Relaxed point defects in Ba2ScCuO4 (P4/mmm)

Each is one defect in a periodic cell, named by the atoms that it adds and removes. Nearby atoms may have rearranged, and its site needn't be the most stable one. Unless it was free, the lattice is the bulk crystal's, which may come from another functional.

Cu in place of one O atom (Ba16Cu9O31Sc8, charge -1), loosely relaxed in r2SCAN:
64
Lattice="0 8.264 -7.957 8.264 0 -7.957 -8.264 0 -7.957" pbc="T T T"
Cu 0.39 8.241 -21.017
O -0.007 4.092 -18.114
O -4.262 8.259 -18.07
O 0.022 8.254 -18.018
Ba 2 6.272 -17.852
Ba -2.09 6.131 -17.75
O 2.078 4.158 -15.968
O 4.129 6.211 -15.974
O 0.043 2.047 -15.877
O -2.058 4.101 -15.934
Sc 0.018 4.121 -15.91
O -4.115 6.173 -15.936
O -0.002 6.185 -15.909
O -6.182 8.258 -15.9
O 6.24 8.261 -15.884
Ba -2.101 2.062 -14.067
Ba 2.197 2.161 -14.092
Ba -6.063 6.098 -14.113
Ba -2.04 6.207 -14.074
Ba 2.075 6.249 -14.08
Ba 6.168 6.197 -14.041
O 4.137 4.182 -13.751
O -4.118 4.102 -13.741
O 0.039 4.161 -13.733
Cu -4.11 4.129 -11.953
Cu 4.153 4.136 -11.962
Cu -3.892 0 -11.945
Cu 0.016 4.165 -11.946
Cu -1.246 0.008 -11.569
O 4.166 0 -10.177
O -4.102 4.143 -10.169
O 4.169 4.105 -10.179
O -0.012 4.169 -10.156
O 0.032 8.256 -10.152
Ba 2 1.999 -9.885
Ba -6.148 2.064 -9.865
Ba 2.119 6.199 -9.865
Ba -2.091 2.145 -9.783
Ba 6.195 2.058 -9.83
Ba -2.072 6.201 -9.825
Sc 0.048 8.262 -8.079
Sc -4.124 0.001 -8.006
O -2.071 0.001 -7.959
Sc -0.017 0 -8.009
O 2.067 0 -7.993
O -4.128 2.089 -7.979
O 4.132 2.055 -8.016
Sc 0.014 4.143 -7.953
O 2.079 4.108 -8.019
Sc 4.136 4.093 -7.995
Sc -4.13 4.174 -7.997
O -2.06 4.164 -7.964
Sc 4.136 -0.001 -7.946
O 0.005 2.079 -7.945
O 0.037 6.214 -7.924
Ba 2.085 2.015 -6.117
Ba -2.043 2.056 -6.125
O -4.032 0.007 -5.795
O -0.008 0.008 -5.758
O 4.032 0.002 -5.834
O 0.036 4.113 -5.775
Cu -4.091 0.005 -4.01
Cu 0.006 0 -3.981
Cu 0.019 4.102 -3.988

Cu in place of one O atom (Ba16Cu9O31Sc8, charge +2, atomic moments summing to 0.4 μB), loosely relaxed in r2SCAN:
64
Lattice="0 8.264 -7.957 8.264 0 -7.957 -8.264 0 -7.957" pbc="T T T"
Cu -4.072 8.194 -19.848
Cu 4.086 8.196 -19.845
O 0.009 3.958 -18.102
O -4.002 8.192 -18.057
O 0.004 8.244 -18.109
O 4.03 8.188 -18.053
Ba 2.089 6.179 -17.751
Ba -2.086 6.178 -17.743
Sc 0 0.019 -15.892
O -2.065 3.984 -15.909
O 2.067 3.984 -15.906
Sc 0.003 4.118 -15.883
O 0.005 6.104 -15.934
O -2.037 8.199 -15.851
Sc 0.003 8.225 -15.877
O 2.043 8.199 -15.854
Sc -4.175 4.15 -15.806
Sc 4.173 4.149 -15.811
O -4.13 6.196 -15.84
O 4.133 6.196 -15.84
Sc -4.082 8.241 -15.802
Sc 4.089 8.242 -15.806
Ba -2.16 2.066 -13.968
Ba 2.161 2.061 -13.971
Ba -6.212 6.221 -13.999
Ba -2.049 6.171 -13.999
Ba 2.053 6.173 -13.996
Ba 6.214 6.219 -13.998
O -0.003 0.162 -13.761
O 0.002 3.962 -13.757
O -4.155 4.154 -13.67
O 4.147 4.154 -13.673
O -4.112 8.239 -13.668
O 0.003 8.17 -13.718
O 4.115 8.238 -13.671
Cu 0.002 0.055 -11.95
Cu 0.003 4.066 -11.948
Cu -4.087 4.192 -11.889
Cu 4.079 4.19 -11.892
O 0.004 4.139 -10.152
O -4.026 4.195 -10.098
O 4.011 4.19 -10.101
Ba -5.631 2.046 -9.863
Ba 5.638 2.066 -9.862
Ba -1.957 2.063 -9.776
Ba 1.959 2.064 -9.77
Ba -2.094 6.207 -9.797
Ba 2.097 6.208 -9.791
O -6.194 0.14 -7.956
O -0.002 6.296 -7.997
O 6.198 0.143 -7.949
O -3.98 2.061 -7.888
O 0 2.066 -7.906
O 3.984 2.066 -7.889
O -2.041 4.194 -7.902
Sc 0.001 4.171 -7.928
O 2.042 4.199 -7.899
Ba -2.019 2.071 -6.022
Ba 2.023 2.067 -6.03
O -0.003 4.237 -5.77
Cu 0.001 0.071 -3.982
Cu 0.002 4.093 -3.989
Cu 0.004 2.101 -2.333
O -0.001 0.239 -2.185

Cu in place of one Ba atom (Ba15Cu9O32Sc8, charge -1), relaxed in r2SCAN:
64
Lattice="0 8.264 -7.957 8.264 0 -7.957 -8.264 0 -7.957" pbc="T T T"
Sc 0.033 8.253 -23.778
O -0.106 8.072 -21.666
Cu -0.026 8.222 -19.893
O 0.008 4.043 -18.099
Ba -2.067 6.199 -17.768
Ba 2.063 6.211 -17.782
O 2.063 4.34 -15.964
O -4.044 6.183 -15.964
O -0.09 6.212 -15.963
O 4.219 6.211 -15.961
O -6.198 8.055 -15.962
O -2.042 4.02 -15.925
O 2.065 8.212 -15.9
Sc 0.034 4.144 -15.818
Sc 4.096 4.143 -15.82
Sc -4.167 8.252 -15.819
O 0.216 2.067 -15.694
Cu 2.064 2.066 -14.967
Ba -2.007 2.063 -14.009
Ba -6.2 6.202 -14.019
Ba -2.066 6.198 -14.04
Ba 2.067 6.19 -14.016
Ba 6.195 6.195 -14.034
O -4.124 4.137 -13.72
O -0.11 4.33 -13.706
O 4.235 4.328 -13.71
O -4.027 8.067 -13.706
Cu -4.131 0.035 -11.93
Cu -4.131 4.098 -11.93
Cu -0.027 4.173 -11.935
Cu 4.159 4.174 -11.936
Cu -4.106 8.221 -11.934
O 0.012 0.045 -10.147
O 4.121 0.045 -10.145
O -4.136 0.085 -10.14
O -4.137 4.043 -10.14
O 0.013 4.082 -10.146
O 4.123 4.082 -10.147
Ba -6.199 2.067 -9.88
Ba 2.064 2.066 -9.909
Ba -2.066 2.066 -9.82
Ba 6.194 2.067 -9.822
Ba -2.07 6.199 -9.811
Ba 2.065 6.185 -9.824
Sc -0.01 0.01 -7.956
Sc 4.139 0.01 -7.958
O -2.092 0.112 -7.97
O 6.22 0.111 -7.968
O -2.092 4.021 -7.971
Sc -0.01 4.121 -7.959
Sc 4.14 4.121 -7.956
O -0.091 6.184 -8.006
O 0.052 2.066 -7.939
O 4.078 2.066 -7.94
O 2.065 4.183 -7.944
O -4.353 2.065 -7.735
Ba -2.127 2.07 -6.055
Ba 2.066 2.066 -6.109
O -0.016 0.002 -5.763
O 4.136 0.004 -5.763
O -0.014 4.135 -5.764
Cu -0.004 0.035 -3.973
Cu -0.004 4.098 -3.974
O 0.007 0.085 -2.183

Cu in place of one Sc atom (Ba16Cu9O32Sc7, charge -2), relaxed in r2SCAN:
64
Lattice="0 8.264 -7.957 8.264 0 -7.957 -8.264 0 -7.957" pbc="T T T"
O 0.002 8.262 -21.527
Cu 0.003 8.261 -19.775
O 0.008 4.139 -18.11
O -4.113 8.26 -18.109
O 4.124 8.256 -18.108
O 0.004 8.261 -18.006
Ba -2.075 6.185 -17.774
Ba 2.079 6.186 -17.775
Cu 0.004 0.003 -15.911
O -0.006 2.103 -15.917
O -2.066 4.143 -15.916
Sc 0.004 4.131 -15.917
O 2.069 4.143 -15.918
O -4.118 6.195 -15.916
O 0.002 6.191 -15.918
O 4.122 6.195 -15.916
O -6.159 8.255 -15.916
O -2.071 8.263 -15.917
O 2.074 8.262 -15.919
Sc 4.134 8.261 -15.916
Ba -1.979 1.981 -14.096
Ba 1.983 1.982 -14.095
Ba -2.075 6.186 -14.061
Ba 2.079 6.185 -14.061
Ba -6.281 6.28 -14.098
Ba 6.286 6.282 -14.099
O 0.002 8.263 -13.829
O -4.133 4.133 -13.725
O 0.001 4.147 -13.724
O 4.13 4.13 -13.726
Cu 0.002 8.263 -12.06
Cu -4.129 4.131 -11.937
Cu 0.002 4.131 -11.938
Cu 4.134 4.13 -11.937
Cu -4.129 8.262 -11.937
Cu 4.134 8.263 -11.937
O 0.002 8.263 -10.308
O 0.003 4.116 -10.153
O -4.126 4.128 -10.149
O 4.139 4.128 -10.15
Ba -6.282 1.98 -9.78
Ba 6.285 1.98 -9.779
Ba -2.074 2.075 -9.817
Ba 2.08 2.076 -9.816
Ba -1.978 6.282 -9.779
Ba 1.983 6.281 -9.779
Sc -4.13 0.001 -7.96
Sc 0.001 -0.001 -7.96
O 6.164 0.006 -7.961
O -4.119 2.066 -7.961
O 0.002 2.071 -7.96
O 4.123 2.066 -7.96
Sc -4.13 4.131 -7.96
O -2.066 4.118 -7.959
Sc 0 4.131 -7.96
O 2.07 4.119 -7.96
Sc 4.134 4.131 -7.961
O 0.01 6.159 -7.961
Ba -2.073 2.075 -6.105
Ba 2.079 2.077 -6.105
O -4.119 0.005 -5.766
O 4.117 0.001 -5.766
O -0.003 4.121 -5.767
Cu 0.003 4.13 -3.981

Cu in place of one Sc atom (Ba16Cu9O32Sc7, charge -1, atomic moments summing to 1 μB), loosely relaxed in r2SCAN:
64
Lattice="0 8.264 -7.957 8.264 0 -7.957 -8.264 0 -7.957" pbc="T T T"
Cu 0.002 8.262 -19.765
O 0.004 4.103 -18.108
O -4.148 8.258 -18.105
O 4.16 8.261 -18.106
O 0.005 8.261 -17.999
Ba -2.079 6.178 -17.767
Ba 2.084 6.18 -17.768
O 0.006 2.011 -15.917
O -2.061 4.132 -15.916
Sc -0.001 4.108 -15.918
O 2.062 4.126 -15.917
O -4.129 6.201 -15.916
O 0.004 6.172 -15.918
O 4.134 6.202 -15.916
Sc -4.152 8.262 -15.916
Sc 0.003 8.262 -15.918
O 6.255 8.262 -15.918
Ba -2.003 2.003 -14.088
Ba 2.006 2 -14.068
Ba -2.079 6.179 -14.068
Ba 2.085 6.181 -14.068
Ba -6.258 6.262 -14.084
Ba 6.262 6.26 -14.081
O -4.133 4.134 -13.724
O -0.002 4.109 -13.726
O 4.13 4.132 -13.725
O 0 0 -13.554
Cu 0.002 8.263 -12.07
Cu -4.129 -0.001 -11.935
Cu -4.129 4.131 -11.936
Cu 0.002 4.13 -11.938
Cu 4.134 4.13 -11.937
Cu -4.129 8.263 -11.936
O 0.003 8.261 -10.325
O 0.007 4.152 -10.15
O -4.126 4.128 -10.148
O 4.138 4.128 -10.149
Ba -6.258 2 -9.808
Ba 6.262 2.004 -9.787
Ba -2.079 2.082 -9.821
Ba 2.085 2.082 -9.821
Ba -2.002 6.258 -9.797
Ba 2.006 6.261 -9.793
O -6.249 0.002 -7.96
O -2.088 0.003 -7.96
O 2.093 0.001 -7.961
Sc 4.157 0 -7.958
O -4.13 2.061 -7.96
O 0.002 2.089 -7.96
O 4.129 2.061 -7.96
Sc -4.131 4.133 -7.959
O -2.061 4.129 -7.959
O 2.064 4.128 -7.96
Sc 4.134 4.131 -7.959
Sc 0.002 4.154 -7.96
O 0.002 6.25 -7.961
Cu 0.003 8.263 -7.96
Ba -2.08 2.081 -6.102
Ba 2.086 2.081 -6.101
O 0 0.001 -5.879
O -4.153 0.001 -5.767
O 4.154 0.004 -5.767
O 0.001 4.157 -5.77
Cu 0.003 4.13 -3.982

Sc in place of one O atom (Ba16Cu8O31Sc9, charge +1, atomic moments summing to 1 μB), loosely relaxed in r2SCAN:
64
Lattice="0 8.264 -7.957 8.264 0 -7.957 -8.264 0 -7.957" pbc="T T T"
O 0.064 4.148 -18.16
O -4.403 8.263 -17.963
O 4.39 8.259 -18.033
Ba 2.113 6.246 -17.845
Ba -2.057 6.286 -17.843
Sc 0.071 4.209 -16.037
O 2.1 4.155 -15.987
O -2.032 4.28 -16.026
O 0.084 6.226 -15.96
O -0.037 2.087 -15.914
O -4.182 6.217 -15.924
O 4.269 6.185 -15.933
O 2.181 8.263 -15.914
Sc 4.206 8.261 -15.932
Ba -1.961 2.643 -14.121
Ba 6.287 5.635 -14.104
Ba 2.1 6.186 -14.073
Ba -2.027 6.304 -14.097
Ba 2.099 2.127 -14.027
Ba -6.165 6.139 -14.036
O 4.141 4.04 -13.782
O -4.127 4.226 -13.773
O 0.083 4.271 -13.779
O 3.967 8.235 -13.587
Sc -2.325 0.016 -13.203
Cu -0.026 0.004 -11.972
Cu 4.129 4.103 -11.988
Cu -4.128 4.157 -11.981
Cu 0.085 4.189 -11.984
Cu -4.005 8.263 -11.877
Cu -0.022 8.263 -11.894
Cu 3.806 8.246 -11.769
O -4.118 4.113 -10.193
O 0.055 4.11 -10.198
O 4.138 4.143 -10.2
O 0.174 0 -10.093
O -0.149 8.263 -10.086
Ba -2.058 1.985 -9.888
Ba 2.108 2.024 -9.878
Ba 6.209 2.182 -9.893
Ba -2.046 6.081 -9.892
Ba -6.208 2.081 -9.831
Ba 2.051 6.178 -9.823
O -2.029 3.985 -8.059
Sc -4.129 4.089 -8.053
Sc 0.066 4.057 -8.068
O -2.061 0 -7.987
Sc 0.074 0 -8.014
O -4.182 2.046 -7.968
O 0.088 2.038 -7.994
O 4.265 2.078 -7.966
O 2.099 4.109 -8.022
Sc 4.133 4.176 -8.049
Sc -4.188 0.001 -7.912
O -0.042 6.18 -7.95
O -6.303 0.001 -7.755
O 6.255 0.007 -7.265
Ba -2.026 1.963 -6.141
Ba 2.108 2.071 -6.108
O 0.08 4.001 -5.822
O -4.088 0.002 -5.707
O 0.039 0.001 -5.728
Cu 0.087 4.076 -4.029
Sc -0.037 0.001 -0.069

Sc in place of one O atom (Ba16Cu8O31Sc9, charge +3), loosely relaxed in r2SCAN:
64
Lattice="0 8.264 -7.957 8.264 0 -7.957 -8.264 0 -7.957" pbc="T T T"
Cu 4.099 8.258 -19.901
O 3.979 8.256 -18.107
O -0.008 3.841 -18.002
O 0.168 8.238 -18.033
Ba -1.979 6.181 -17.785
Ba 2.039 6.21 -17.779
O -4.076 6.222 -16.029
O -2.022 8.254 -16.001
Sc 0.059 8.25 -15.955
O 2.014 3.937 -15.897
O -2.09 4.119 -15.865
Sc -0.017 4.068 -15.86
Sc 4.077 4.084 -15.916
O 0.046 6.112 -15.944
Sc 4.161 8.262 -15.935
O 4.093 6.169 -15.8
O 2.128 8.256 -15.725
O -0.248 1.681 -15.309
Sc -1.315 0.026 -14.39
Ba 1.999 6.123 -14.052
Ba -2.071 6.32 -14.067
Ba 2.084 2 -13.999
Ba -6.184 6.272 -14.009
O 4.985 8.262 -13.827
Ba -2.282 2.719 -13.708
O 3.998 3.932 -13.703
O -4.274 4.351 -13.685
Ba 6.007 5.565 -13.686
O -0.021 4.234 -13.641
Cu -3.709 0.008 -12.051
Cu 0.087 8.241 -12.125
Cu -0.247 0.036 -11.91
Cu 3.995 3.958 -11.912
Cu -4.267 4.312 -11.894
Cu 0.014 4.299 -11.84
O 0.338 8.19 -10.401
O -4.08 0.01 -10.298
O 4.09 4.062 -10.136
O -4.15 4.179 -10.123
Ba -5.978 2.108 -9.984
O -0.023 4.398 -10.039
Ba 2.282 6.153 -9.993
Ba 2.043 2.027 -9.816
Ba -1.99 2.073 -9.817
Ba 6.053 2.148 -9.839
Ba -2.194 6.135 -9.826
O 6.233 0.024 -8.361
O -4.068 2.043 -8.06
O -6.158 0.006 -8.047
Sc -4.079 0.001 -8.04
O 0.047 2.132 -7.998
Sc 4.065 4.183 -7.969
Sc -0.013 4.142 -7.914
O -2.076 4.165 -7.889
O 2.006 4.341 -7.937
O 4.079 2.102 -7.84
O -0.262 6.685 -7.277
Ba -2.07 1.931 -6.122
Ba 2.001 2.125 -6.106
O -0.106 0.011 -5.905
O -4.112 0 -5.796
O -0.014 4.026 -5.687
Cu 0.023 3.958 -3.887
Sc 0.199 0.023 -0.54

Sc in place of one O atom (Ba16Cu8O31Sc9, charge +5), loosely relaxed in r2SCAN:
64
Lattice="0 8.264 -7.957 8.264 0 -7.957 -8.264 0 -7.957" pbc="T T T"
O -0.055 7.677 -21.58
Cu -0.007 8.084 -19.84
O -4.139 8.254 -18.211
O -0.028 3.929 -18.091
O 4.203 8.234 -18.088
Ba -2.016 6.15 -17.806
Ba 2.036 6.142 -17.798
O 0.066 6.123 -15.979
O -4.106 6.183 -16.046
O 6.538 7.592 -15.951
O -6.243 8.097 -16.013
Sc -4.121 8.223 -16.019
O -2.041 8.246 -15.992
Sc 0.052 8.217 -15.967
Sc 4.135 8.181 -15.992
O 1.996 3.897 -15.943
Sc -0.029 4.084 -15.914
O -2.09 4.19 -15.843
O 4.032 6.129 -15.843
O -0.418 1.78 -15.502
Sc -1.533 0.394 -14.36
Ba 1.997 6.103 -14.06
Ba -2.065 6.377 -14.11
Ba 2.087 1.982 -14.049
Ba -6.12 6.188 -14.034
Ba 6.033 5.673 -13.862
O 0.013 8.236 -13.866
O 4.028 3.928 -13.74
O 0.029 4.186 -13.668
O -4.315 4.329 -13.712
O -4.148 8.246 -13.747
Ba -2.304 2.953 -13.625
Cu -3.832 0.031 -12.007
Cu 4.057 3.964 -11.953
Cu -4.367 4.283 -11.916
Cu 0.06 4.269 -11.867
Cu -4.115 8.237 -11.942
O 4.138 4.05 -10.169
O -4.201 4.127 -10.155
O 0.105 0.027 -10.137
O 0 4.391 -10.077
Ba 2.29 6.114 -10.051
Ba -6.033 2.109 -10.021
Ba -2.24 6.023 -9.998
Ba -2.041 2.003 -9.857
Ba 2.098 2 -9.874
Ba 6.108 2.134 -9.886
O -4.126 2 -8.048
O 0.043 2.045 -8.038
Sc 0.002 3.975 -7.987
Sc -4.198 4.05 -7.98
Sc 4.091 4.147 -8.043
O -2.06 4.153 -7.984
O 2.022 4.247 -8.018
O 2.155 0.013 -7.901
O 4.298 2.02 -7.857
Ba -2.096 1.946 -6.111
Ba 2.062 2.071 -6.129
O 4.83 0.094 -5.805
O 0.012 4.124 -5.808
Cu 0.039 0.054 -4.151
Cu 0.022 4.03 -3.989
O 0.043 0.159 -2.393
Sc 0.15 0.069 -0.5

Sc in place of one O atom (Ba16Cu8O31Sc9, charge -1), loosely relaxed in r2SCAN:
64
Lattice="0 8.264 -7.957 8.264 0 -7.957 -8.264 0 -7.957" pbc="T T T"
O 0.068 4.144 -18.157
O 4.397 8.254 -18.028
Ba -2.059 6.311 -17.85
Ba 2.094 6.264 -17.871
O -4.477 8.255 -17.922
Sc 0.078 4.213 -16.04
O 2.105 4.168 -15.995
O -2.027 4.278 -16.048
O 0.001 2.086 -15.938
O -4.18 6.213 -15.921
O 0.09 6.226 -15.949
O 4.257 6.188 -15.949
Sc -4.2 8.262 -15.864
O -2.068 8.262 -15.928
O 2.177 8.261 -15.915
Sc 4.204 8.257 -15.915
O -6.304 8.258 -15.67
Ba -1.936 2.607 -14.16
Ba 6.293 5.683 -14.125
Ba 2.119 6.186 -14.069
Ba -2.028 6.285 -14.105
Ba 2.099 2.129 -14.026
Ba -6.158 6.133 -14.014
O 4.158 4.043 -13.797
O -4.115 4.23 -13.788
O 0.094 4.272 -13.788
O -4.049 8.253 -13.671
O 3.934 8.21 -13.61
Sc -2.382 0.044 -13.18
Cu -0.074 0.021 -11.974
Cu -4.102 4.124 -11.986
Cu 4.148 4.107 -11.99
Cu 0.081 4.178 -11.985
Cu -3.993 8.262 -11.878
Cu -0.022 8.257 -11.889
Cu 3.787 8.244 -11.755
O -4.126 4.138 -10.185
O 0.065 4.12 -10.189
O 4.138 4.112 -10.192
O 0.156 0.008 -10.056
O -0.144 8.26 -10.076
Ba -2.056 1.969 -9.894
Ba 2.088 2.01 -9.875
Ba 6.205 2.172 -9.888
Ba -2.044 6.082 -9.895
Ba -6.185 2.085 -9.842
Ba 2.064 6.177 -9.82
O -2.024 3.993 -8.082
Sc -4.124 4.096 -8.057
Sc 0.068 4.058 -8.064
Sc 0.071 0.001 -8.009
O -4.181 2.048 -7.964
O 0.093 2.04 -7.965
O 4.249 2.074 -7.976
O 2.103 4.106 -8.017
Sc 4.137 4.172 -8.047
O -0.02 6.18 -7.956
O 6.251 0.014 -7.301
Ba -2.031 1.984 -6.155
Ba 2.136 2.067 -6.095
O 0.085 4.009 -5.826
O 0.02 0.002 -5.726
Cu 0.08 4.083 -4.031
Sc -0.035 0.001 -0.055

Sc in place of one O atom (Ba16Cu8O31Sc9, charge +2, atomic moments summing to 0.5 μB), loosely relaxed in r2SCAN:
64
Lattice="0 8.264 -7.957 8.264 0 -7.957 -8.264 0 -7.957" pbc="T T T"
Cu -0.194 8.024 -19.853
O 0.057 4.138 -18.161
Ba -2.079 6.243 -17.804
Ba 2.127 6.235 -17.848
Sc 0.077 4.21 -16.053
O 2.102 4.158 -15.988
O -2.034 4.296 -16.02
O 0.075 6.23 -15.99
O 4.293 6.188 -15.957
Sc 4.195 8.257 -15.966
O -0.031 2.092 -15.889
O -4.18 6.222 -15.921
O 2.19 8.262 -15.898
Ba -1.953 2.722 -14.094
Ba 6.25 5.633 -14.084
Ba 2.08 6.172 -14.079
Ba -2.026 6.333 -14.086
Ba 2.11 2.134 -14.034
Ba -6.18 6.136 -14.032
O 4.117 4.043 -13.763
O -4.129 4.245 -13.765
O 0.086 4.281 -13.769
O 4.026 8.042 -13.562
Sc -2.302 0.059 -13.312
Cu 4.115 4.104 -11.969
Cu -4.134 4.161 -11.975
Cu 0.096 4.201 -11.974
Cu 3.858 8.202 -11.766
O -4.107 4.098 -10.19
O 0.054 4.113 -10.192
O 4.145 4.154 -10.184
O 0.236 0.026 -10.113
O 4.383 0.014 -10.084
O -4.362 0 -10.016
Ba -2.054 2.003 -9.887
Ba 2.108 2.044 -9.87
Ba 6.208 2.184 -9.885
Ba -2.042 6.08 -9.915
Ba -6.197 2.095 -9.839
Ba 2.052 6.172 -9.819
Sc -4.128 4.093 -8.058
Sc 0.061 4.066 -8.053
O -2.055 0.001 -8.004
Sc 0.081 0.004 -8.018
O 0.089 2.043 -7.998
O -4.184 2.05 -7.965
O -2.03 4.001 -8.03
O 2.094 4.124 -8.009
Sc 4.123 4.178 -8.028
Sc -4.183 0.004 -7.906
O 4.264 2.078 -7.919
O -0.074 6.195 -7.949
O -6.305 0.001 -7.757
O 6.273 0.075 -7.284
Ba -2.021 1.967 -6.135
Ba 2.1 2.069 -6.113
O 0.046 0.003 -5.755
O 0.068 4.007 -5.824
O -4.105 0.014 -5.709
Cu -0.011 0.007 -3.968
Cu 0.076 4.084 -4.032
Cu -4.017 0.018 -3.925
O -0.13 0.014 -2.161
Sc -0.019 0.007 -0.124

Sc in place of one O atom (Ba16Cu8O31Sc9, charge +4, atomic moments summing to 0.6 μB), loosely relaxed in r2SCAN:
64
Lattice="0 8.264 -7.957 8.264 0 -7.957 -8.264 0 -7.957" pbc="T T T"
Cu 4.09 8.262 -19.904
O 0.147 8.244 -18.102
O 3.963 8.262 -18.112
O -0.009 3.842 -17.997
Ba -2.007 6.149 -17.766
Ba 2.047 6.182 -17.776
O 0.04 6.12 -15.961
O -4.073 6.216 -16.012
O -2.015 8.26 -16.01
Sc 4.116 8.261 -15.979
O 2.015 3.928 -15.898
Sc -0.012 4.09 -15.858
Sc 4.079 4.097 -15.912
Sc 0.047 8.252 -15.943
O -2.084 4.1 -15.849
O 4.083 6.177 -15.807
O -0.261 1.625 -15.241
Sc -1.4 0.034 -14.495
Ba 2.003 6.134 -14.057
Ba -2.07 6.328 -14.058
Ba 2.124 2.016 -14.008
Ba -6.144 6.253 -14.024
Ba -2.279 2.734 -13.677
O 3.997 3.943 -13.697
O -4.268 4.341 -13.683
Ba 6.009 5.551 -13.678
O -0.011 4.229 -13.639
Cu 0.09 8.241 -12.129
Cu -3.712 0.006 -12.031
Cu -0.201 0.026 -11.887
Cu 4.001 3.961 -11.905
Cu -4.268 4.307 -11.89
Cu 0.022 4.292 -11.838
O 0.3 8.192 -10.397
O -4.072 0.007 -10.284
O 4.108 4.067 -10.129
O -4.148 4.177 -10.119
Ba -5.975 2.114 -9.996
O -0.019 4.399 -10.037
Ba 2.287 6.146 -10
Ba 6.062 2.144 -9.852
Ba -2.191 6.131 -9.851
Ba -2.015 2.111 -9.814
Ba 2.051 2.065 -9.828
O 6.209 0.009 -8.379
O -6.142 0.006 -8.056
Sc -4.069 0 -8.042
O -4.064 2.049 -8.047
O 0.039 2.125 -8.01
Sc 4.071 4.172 -7.963
Sc -0.009 4.134 -7.91
O -2.072 4.178 -7.886
O 2.01 4.334 -7.938
O 2.103 0 -7.815
O 4.08 2.092 -7.842
O -0.261 6.726 -7.214
Ba -2.069 1.934 -6.097
Ba 2.007 2.117 -6.092
O -0.085 0.011 -5.916
O -4.108 0.001 -5.796
O 4.963 0.003 -5.845
O -0.009 4.028 -5.684
Cu 0.026 3.961 -3.883
Sc 0.238 0.013 -0.531

Sc in place of one Cu atom (Ba16Cu7O32Sc9, charge +2), relaxed in r2SCAN:
64
Lattice="0 8.264 -7.957 8.264 0 -7.957 -8.264 0 -7.957" pbc="T T T"
Cu -0.083 4.432 -19.893
Sc -0.639 7.668 -19.893
Cu -3.824 8.202 -19.892
O -0.047 4.232 -18.127
O -4.025 8.227 -18.128
Ba 2.102 6.19 -17.747
Ba -2.187 6.083 -17.616
O -0.01 2.072 -15.924
O -2.088 4.128 -15.886
Sc -0.003 4.146 -15.884
O 2.047 4.13 -15.93
O -4.151 6.19 -15.886
O -0.01 6.214 -15.911
O 4.112 6.19 -15.942
Ba 6.077 6.083 -14.214
Ba -2.093 2.126 -14.094
Ba -6.162 6.19 -14.08
Ba 2.053 2.065 -14.042
Ba -2.081 6.199 -13.996
Ba 2.067 6.185 -14.033
O -4.162 4.123 -13.72
O -0.007 4.148 -13.723
O 4.11 4.128 -13.73
O 4.237 8.233 -13.699
O 0.044 0.051 -13.532
Cu 4.124 0.009 -11.935
Cu -4.16 4.118 -11.935
Cu -0.007 4.135 -11.936
Cu 4.121 4.134 -11.935
O 0.043 0.051 -10.339
O 4.128 0.01 -10.148
O -4.157 4.117 -10.15
O -0.001 4.142 -10.148
O 4.116 4.122 -10.139
Ba -2.083 6.199 -9.874
Ba -6.206 2.073 -9.825
Ba -2.095 2.127 -9.777
Ba 2.052 2.066 -9.828
Ba 6.173 2.077 -9.834
Ba 2.067 6.186 -9.838
O -6.202 0.002 -7.974
O -2.062 0.001 -7.954
Sc 4.135 0.009 -7.989
O 6.202 0.001 -7.961
O -4.148 2.061 -7.972
Sc -4.172 4.109 -7.986
O -2.089 4.127 -7.985
Sc -0.003 4.145 -7.988
O -0.009 6.213 -7.96
Sc -4.129 0.009 -7.924
Sc -0.009 0.004 -7.856
O 2.062 0.002 -7.941
O -0.01 2.072 -7.946
O 4.117 2.061 -7.942
O 2.047 4.131 -7.94
Sc 4.092 4.109 -7.927
Ba -2.09 2.077 -6.08
Ba 2.06 2.073 -6.089
O -4.14 0.015 -5.766
O -0.005 0.013 -5.758
O -0.054 4.236 -5.745
Cu -0.002 0.009 -3.978
O 0.001 0.006 -2.198
Sc -0.008 0.003 -0.099

Sc in place of one Cu atom (Ba16Cu7O32Sc9, charge +1, atomic moments summing to 0.5 μB), loosely relaxed in r2SCAN:
64
Lattice="0 8.264 -7.957 8.264 0 -7.957 -8.264 0 -7.957" pbc="T T T"
O 0.118 8.26 -21.573
Cu -3.891 8.259 -19.892
O 0.12 8.256 -18.211
O -0.019 4.096 -18.102
O -4.039 8.25 -18.119
O 4.129 8.258 -18.103
Ba 2.062 6.196 -17.779
Ba -2.12 6.085 -17.695
O -6.198 8.262 -15.953
O -0.004 2.061 -15.895
O -2.087 4.132 -15.911
Sc 0.002 4.13 -15.916
O 2.049 4.129 -15.918
Sc 4.09 4.132 -15.914
O -4.153 6.195 -15.906
O -0.006 6.2 -15.934
O 4.11 6.195 -15.921
O -2.062 8.26 -15.924
Sc -0.007 8.262 -15.874
O 2.066 8.263 -15.876
O 6.202 8.26 -15.905
Ba -2.123 2.175 -14.137
Ba 6.142 6.085 -14.133
Ba 2.064 2.064 -14.045
Ba -6.2 6.197 -14.049
Ba -2.078 6.206 -14.033
Ba 2.047 6.186 -14.042
O -4.153 4.129 -13.724
O 4.11 4.134 -13.725
O -0.021 4.156 -13.728
O 4.22 8.258 -13.707
Sc -0.759 0 -11.934
Cu -4.154 4.128 -11.935
Cu -0.025 4.107 -11.936
Cu 4.109 4.131 -11.935
Cu 8.238 4.144 -11.937
Cu -4.135 8.261 -11.935
Cu -0.009 8.261 -11.935
O -4.149 4.124 -10.146
O 4.116 4.129 -10.145
O -0.015 4.15 -10.145
O -0.009 8.258 -10.148
Ba -6.216 2.072 -9.833
Ba 2.062 2.066 -9.826
Ba 6.181 2.053 -9.828
Ba -2.079 6.205 -9.839
Ba 2.046 6.185 -9.829
Ba -2.122 2.177 -9.733
Sc -4.129 0 -7.954
Sc 4.135 0 -7.959
O -4.156 2.069 -7.958
O -0.004 2.06 -7.975
O 4.109 2.068 -7.957
O -2.087 4.132 -7.959
Sc 0.002 4.13 -7.957
O 2.05 4.13 -7.952
Sc 4.09 4.131 -7.956
Sc -0.006 8.262 -7.996
O -0.006 6.2 -7.937
Ba -2.083 2.052 -6.087
Ba 2.05 2.072 -6.08
O -4.14 0 -5.766
O -0.014 -0.001 -5.764
O -0.024 4.103 -5.771
